Relaxed structures from a DFT study of amorphous Ru80P20; melt-quenched

They can include metastable forms, forms that only their symmetry keeps from distorting, and reference structures, such as a clean host or a free molecule. Many lattices were held, and may come from another functional. Learned potentials proposed many of the starting structures, and made any amorphous part.

A cell of the glass (28 P and 112 Ru atoms), relaxed in PBEsol with its volume free:
140
Lattice="12.335 0 0 0 12.335 0 0 0 12.335" pbc="T T T"
P 11.249 1.637 0.068
Ru 4.814 4.419 0.163
Ru 1.931 7.536 0.264
Ru 9.969 12.202 0.33
Ru 10.448 5.54 0.4
Ru 11.699 7.928 0.489
Ru 12.118 3.679 0.607
Ru 2.274 4.745 0.723
Ru 6.637 6.739 0.717
Ru 6.608 9.578 0.817
Ru 7.471 4.108 0.882
Ru 3.015 11.875 0.962
Ru 5.515 0.622 1.061
Ru 3.239 2.205 1.113
Ru 0.803 1.039 1.359
Ru 8.073 1.467 1.427
Ru 4.124 9.467 1.41
Ru 1.073 9.805 1.351
P 5.733 2.831 1.499
Ru 4.129 6.749 1.562
Ru 10.785 10.047 1.732
Ru 0.362 5.984 1.921
Ru 8.62 8.309 1.947
Ru 9.729 3.493 2.169
Ru 8.37 11.142 2.201
Ru 8.563 5.779 2.414
P 10.538 6.969 2.386
P 10.469 12.305 2.622
Ru 1.477 3.191 2.703
P 5.967 5.574 2.665
Ru 3.942 4.385 2.754
Ru 2.297 7.868 2.822
Ru 5.792 10.865 2.847
P 2.431 10.78 2.942
Ru 6.029 8.217 2.973
P 11.705 4.126 3.075
P 6.816 0.602 3.238
Ru 12.1 8.451 3.238
Ru 2.548 0.818 3.345
Ru 4.911 2.006 3.425
Ru 11.65 1.785 3.506
Ru 7.371 3.536 3.47
Ru 0.222 11.569 3.477
P 7.979 9.386 3.812
Ru 9.055 1.342 3.876
Ru 1.88 5.5 4.035
Ru 3.888 9.431 4.038
Ru 10.156 10.438 4.217
Ru 4.205 6.644 4.322
Ru 11.602 5.979 4.467
Ru 9.458 7.568 4.473
Ru 9.38 4.908 4.63
Ru 7.07 6.07 4.6
Ru 2.846 3.045 4.719
Ru 7.746 11.531 4.915
Ru 4.689 12.028 4.916
Ru 5.263 4.058 5.186
Ru 0.077 3.694 5.349
Ru 6.045 9.751 5.276
Ru 2.257 11.201 5.302
Ru 1.061 1.254 5.411
Ru 6.762 1.696 5.406
Ru 2.237 8.132 5.406
Ru 11.072 0.245 5.501
P 0.089 7.765 5.51
Ru 0.038 9.988 5.552
P 4.554 1.867 5.839
Ru 9.979 2.729 5.826
P 5.766 7.554 5.792
P 3.242 5.04 5.931
P 8.852 0.654 6.226
Ru 7.714 3.984 6.159
Ru 8.58 9.286 6.171
Ru 1.043 5.841 6.579
Ru 8.642 6.572 6.669
Ru 3.896 9.519 6.737
P 10.473 10.462 6.746
Ru 10.747 8.019 6.94
Ru 1.926 3.175 7.005
Ru 3.026 0.71 7.05
Ru 10.882 4.882 7.167
Ru 3.599 6.971 7.194
Ru 0.6 11.916 7.334
Ru 5.429 11.507 7.446
Ru 11.885 2.3 7.543
Ru 6.195 6.035 7.491
Ru 6.481 9.074 7.75
Ru 7.92 11.376 7.741
Ru 8.116 1.918 7.917
Ru 1.363 8.928 7.88
Ru 4.184 4.333 7.981
P 2.722 10.935 7.956
Ru 10.357 0.104 8.06
Ru 5.26 1.705 8.055
P 6.371 3.69 8.079
Ru 8.385 4.663 8.623
P 2.07 6.095 8.656
P 9.877 6.645 8.662
Ru 8.999 9.223 8.655
P 10.055 3.014 8.777
Ru 11.433 10.07 8.835
Ru 12.196 6.831 8.911
P 5.171 7.588 8.929
Ru 0.62 4.38 8.951
P 0.925 1.082 9.059
Ru 2.878 2.375 9.117
Ru 7.716 7.234 9.29
Ru 4.489 9.837 9.419
Ru 3.983 0.047 9.524
Ru 6.677 0.082 9.674
Ru 1.376 10.94 9.814
Ru 3.032 7.666 9.951
Ru 10.69 4.977 10.121
Ru 9.326 11.127 10.132
Ru 9.111 1.251 10.226
Ru 5.036 3.186 10.243
Ru 2.968 4.796 10.336
Ru 6.969 9.79 10.271
Ru 11.521 0.047 10.363
Ru 11.793 2.587 10.394
Ru 5.66 5.836 10.356
P 7.199 3.96 10.51
Ru 0.594 8.463 10.518
Ru 10.176 7.714 10.7
Ru 1.96 1.065 11.247
Ru 8.385 5.642 11.314
P 4.382 1.264 11.438
P 1.544 3.345 11.355
Ru 7.045 1.959 11.511
Ru 0.39 5.803 11.502
P 7.859 7.947 11.515
Ru 5.081 8.411 11.514
Ru 2.778 9.682 11.532
Ru 11.425 10.157 11.513
P 3.835 6.404 11.709
Ru 4.979 11.015 11.672
Ru 9.46 3.159 11.917
P 0.973 11.476 12.107
Ru 7.524 11.826 12.057
Ru 9.078 9.71 12.237

A cell of the glass (28 P and 112 Ru atoms), relaxed in PBEsol with its volume free:
140
Lattice="12.3355 0 0 0 12.3355 0 0 0 12.3355" pbc="T T T"
Ru 2.821 8.795 0.048
Ru 3.229 11.775 0.022
P 5.597 12.019 0.386
Ru 4.618 1.751 0.488
Ru 5.158 9.719 0.515
Ru 2.263 6.425 0.718
Ru 12.001 5.586 0.762
Ru 9.825 3.727 0.961
Ru 4.641 5.152 1.023
P 2.421 1.428 1.244
Ru 8.396 9.383 1.194
Ru 7.157 1.198 1.283
Ru 11.182 1.251 1.44
Ru 6.725 3.625 1.433
Ru 0.554 8.502 1.412
P 12.178 3.399 1.459
Ru 9.287 6.391 1.561
Ru 11.608 11.023 1.555
P 10.4 8.425 1.669
Ru 4.31 7.554 1.776
Ru 2.103 3.73 1.947
Ru 9.156 11.828 1.915
Ru 2.336 10.333 2.031
Ru 6.771 6.318 2.218
P 4.331 3.216 2.321
P 6.493 8.655 2.27
Ru 6.65 11.105 2.319
Ru 4.103 12.223 2.51
P 0.87 6.289 2.631
Ru 1.012 0.156 2.767
P 10.123 2.555 3.168
Ru 11.06 4.707 3.214
Ru 3.257 5.635 3.151
Ru 8.327 4.198 3.281
Ru 4.476 9.725 3.281
Ru 2.266 8.079 3.373
Ru 10.101 9.983 3.395
P 7.535 0.896 3.467
Ru 0.238 2.51 3.533
Ru 11.334 7.43 3.463
Ru 2.79 1.805 3.736
Ru 5.632 4.67 3.684
Ru 0.46 10.152 3.675
Ru 10.924 0.115 3.773
Ru 5.547 1.988 3.804
P 9.378 6.225 3.894
Ru 5.109 7.195 4.189
Ru 1.166 4.88 4.458
Ru 2.678 11.382 4.547
Ru 5.6 11.734 4.546
Ru 6.856 9.204 4.562
Ru 8.306 11.447 4.557
Ru 7.373 6.324 4.887
Ru 8.984 1.823 5.013
P 11.504 8.906 5.165
Ru 9.219 8.295 5.305
P 2.399 9.158 5.331
Ru 0.79 0.741 5.438
Ru 3.584 3.912 5.351
Ru 6.927 3.643 5.491
Ru 3.062 6.531 5.47
Ru 11.143 3.427 5.626
Ru 4.12 1.236 5.839
P 1.521 2.893 5.754
Ru 0.663 7.292 5.799
Ru 10.691 6.041 5.874
P 10.829 0.801 6.046
Ru 4.619 8.909 5.96
Ru 10.535 10.829 6.004
Ru 6.633 1.161 6.08
Ru 5.294 5.546 6.342
P 4.205 11.24 6.353
P 9.02 3.74 6.493
Ru 0.76 10.174 6.514
Ru 0.564 4.939 6.888
Ru 6.997 7.958 6.85
Ru 6.405 10.599 6.886
P 8.659 9.931 6.96
Ru 8.595 12.254 7.131
Ru 5.36 3.01 7.361
P 9.192 6.882 7.396
Ru 10.987 8.468 7.418
Ru 7.56 5.27 7.488
Ru 2.413 12.158 7.501
Ru 3.026 5.391 7.648
Ru 2.369 8.176 7.582
Ru 2.859 2.363 7.695
Ru 0.165 2.552 7.744
Ru 10.029 2.058 7.8
Ru 12.12 12.263 7.826
Ru 10.717 4.533 8.051
Ru 4.669 7.375 8.103
Ru 5.185 0.331 8.261
P 7.166 1.503 8.327
Ru 4.075 10.025 8.359
Ru 0.425 6.864 8.474
P 6.164 9.117 8.807
Ru 8.602 8.65 8.888
Ru 10.14 10.876 8.901
Ru 5.18 5.036 8.99
Ru 0.353 9.631 9.091
Ru 1.433 4.099 9.302
Ru 7.332 11.274 9.261
Ru 7.236 3.484 9.366
Ru 1.484 1.288 9.544
Ru 9.12 5.951 9.528
P 3.639 3.378 9.598
Ru 8.964 0.804 9.711
Ru 2.848 6.499 9.934
Ru 6.781 6.855 9.875
Ru 10.871 7.827 9.855
P 2.369 8.819 9.907
Ru 11.336 1.55 9.995
Ru 2.473 11.241 10.011
P 0.025 11.684 10.072
Ru 11.634 5.437 10.27
Ru 3.865 1.134 10.357
Ru 9.677 3.517 10.464
Ru 6.479 1.046 10.642
Ru 4.576 8.473 10.587
Ru 5.018 11.137 10.561
P 9.209 10.005 10.811
Ru 6.956 9.332 10.973
Ru 5.365 3.623 11.248
P 4.715 5.95 11.173
Ru 0.703 7.679 11.151
P 1.405 5.04 11.442
Ru 8.807 7.588 11.537
P 7.588 2.912 11.627
Ru 12.103 3.214 11.582
Ru 10.63 11.791 11.576
Ru 2.395 2.896 11.661
P 9.99 5.559 11.824
Ru 7.662 5.23 11.919
Ru 0.885 10.353 11.936
Ru 10.958 9.17 12.002
Ru 7.881 11.536 12.04
Ru 0.802 0.651 12.09
Ru 9.246 1.464 12.204
Ru 6.169 7.286 12.308

A cell of the glass (28 P and 112 Ru atoms), relaxed in PBEsol with its volume free:
140
Lattice="12.3338 0 0 0 12.3338 0 0 0 12.3338" pbc="T T T"
Ru 10.458 7.236 0.202
Ru 5.163 1.625 0.28
Ru 4.05 11.56 0.403
Ru 8.337 5.334 0.695
Ru 10.759 4.621 0.818
Ru 2.428 6.518 0.773
Ru 6.577 11.68 0.801
Ru 11.124 2.138 1.22
Ru 1.272 3.777 1.18
Ru 5.863 6.449 1.35
Ru 0.23 9.179 1.31
P 10.542 12.174 1.296
Ru 4.337 3.788 1.446
Ru 6.014 9.196 1.447
Ru 2.752 1.536 1.453
Ru 8.622 1.092 1.68
Ru 6.854 3.145 1.692
Ru 0.769 11.87 1.668
Ru 0.053 6.515 1.89
Ru 2.613 10.147 1.946
P 3.973 7.982 1.976
Ru 8.615 10.503 2.035
P 10.083 8.618 2.075
Ru 7.893 7.756 2.483
Ru 9.158 3.329 2.827
Ru 10.019 6.221 2.833
Ru 4.887 11.192 2.806
Ru 0.741 1.796 2.925
Ru 4.919 1.612 2.973
P 1.631 5.252 2.968
Ru 7.515 5.285 3.019
Ru 11.576 3.844 3.134
Ru 3.815 5.861 3.066
Ru 1.928 7.953 3.075
Ru 10.971 10.851 3.065
P 7.082 11.937 3.095
Ru 2.843 3.33 3.442
Ru 10.62 1.174 3.528
Ru 2.554 12.312 3.471
Ru 5.455 7.958 3.714
Ru 11.707 8.264 3.675
Ru 7.548 1.628 3.936
Ru 5.492 3.981 3.853
Ru 0.944 10.339 3.87
Ru 6.947 9.898 4.202
Ru 9.372 9.131 4.444
Ru 0.038 5.994 4.503
Ru 3.451 9.877 4.598
P 4.58 0.116 4.736
P 6.221 6.101 4.733
Ru 9.013 11.711 4.813
P 10.268 5.149 4.934
Ru 0.713 3.203 5.076
Ru 8.546 6.594 5.129
P 3.611 7.529 5.1
Ru 0.464 0.433 5.17
Ru 10.326 2.937 5.329
Ru 7.758 3.913 5.258
Ru 2.536 5.512 5.381
Ru 2.978 1.556 5.558
P 3.781 3.638 5.629
Ru 1.4 8.237 5.602
Ru 11.256 10.45 5.598
Ru 6.592 12.124 5.73
Ru 5.746 2.209 5.767
P 10.577 0.561 5.994
P 5.518 9.899 6.048
Ru 11.15 7.774 6.134
Ru 8.323 1.629 6.349
Ru 1.636 10.783 6.294
Ru 6.323 7.694 6.454
Ru 5.421 4.982 6.612
P 8.808 8.317 6.597
Ru 11.595 4.721 6.843
Ru 4.027 11.568 6.828
P 0.923 6.265 6.894
Ru 3.712 8.758 7.061
Ru 7.68 10.172 7.079
Ru 12.152 2.184 7.17
Ru 1.89 3.636 7.226
P 7.601 5.5 7.223
P 0.048 9.421 7.344
Ru 9.202 3.881 7.518
Ru 1.82 0.765 7.573
Ru 11.9 11.922 7.7
Ru 4.25 2.677 7.87
Ru 3.21 6.182 7.889
Ru 9.572 6.561 7.906
P 8.167 12.259 7.916
Ru 6.761 3.09 8.106
Ru 5.844 0.678 8.179
Ru 10.164 9.357 8.154
Ru 10.05 1.351 8.302
P 5.303 7.061 8.445
Ru 1.364 7.931 8.501
Ru 5.463 10.229 8.566
Ru 2.475 10.573 8.876
Ru 0.761 5.328 9.038
Ru 7.335 8.226 9.042
Ru 11.174 3.563 9.228
Ru 5.06 4.8 9.237
Ru 3.502 0.75 9.41
P 2.832 4.013 9.356
Ru 1.134 2.474 9.483
Ru 7.622 5.291 9.579
Ru 3.678 8.26 9.638
Ru 0.058 10.006 9.619
Ru 10.243 11.562 9.629
P 8.853 3.321 9.736
Ru 7.772 10.752 9.652
Ru 7.852 1.258 9.899
Ru 11.46 7.406 9.877
Ru 0.945 0.031 9.989
Ru 5.447 2.301 10.092
P 9.106 7.077 10.13
Ru 2.843 5.972 10.588
P 3.954 10.54 10.553
Ru 5.658 12.084 10.639
Ru 10.752 1.415 10.846
Ru 10.08 5.17 10.807
Ru 9.545 9.236 10.758
Ru 5.578 6.766 10.897
Ru 5.985 9.363 11.003
Ru 1.475 8.098 11.14
Ru 3.161 2.969 11.427
P 12.181 3.632 11.355
P 2.772 0.668 11.568
P 11.676 9.013 11.597
Ru 6.237 4.221 11.735
Ru 0.331 5.852 11.696
Ru 1.775 10.575 11.796
Ru 11.677 11.421 11.766
Ru 9.005 11.827 11.861
Ru 0.725 1.613 11.996
Ru 8.835 3.05 12.035
Ru 7.713 7.564 12.006
P 7.321 1.287 12.088
P 4.245 5.362 12.204
Ru 3.802 8.809 12.238
P 7.863 9.841 12.293
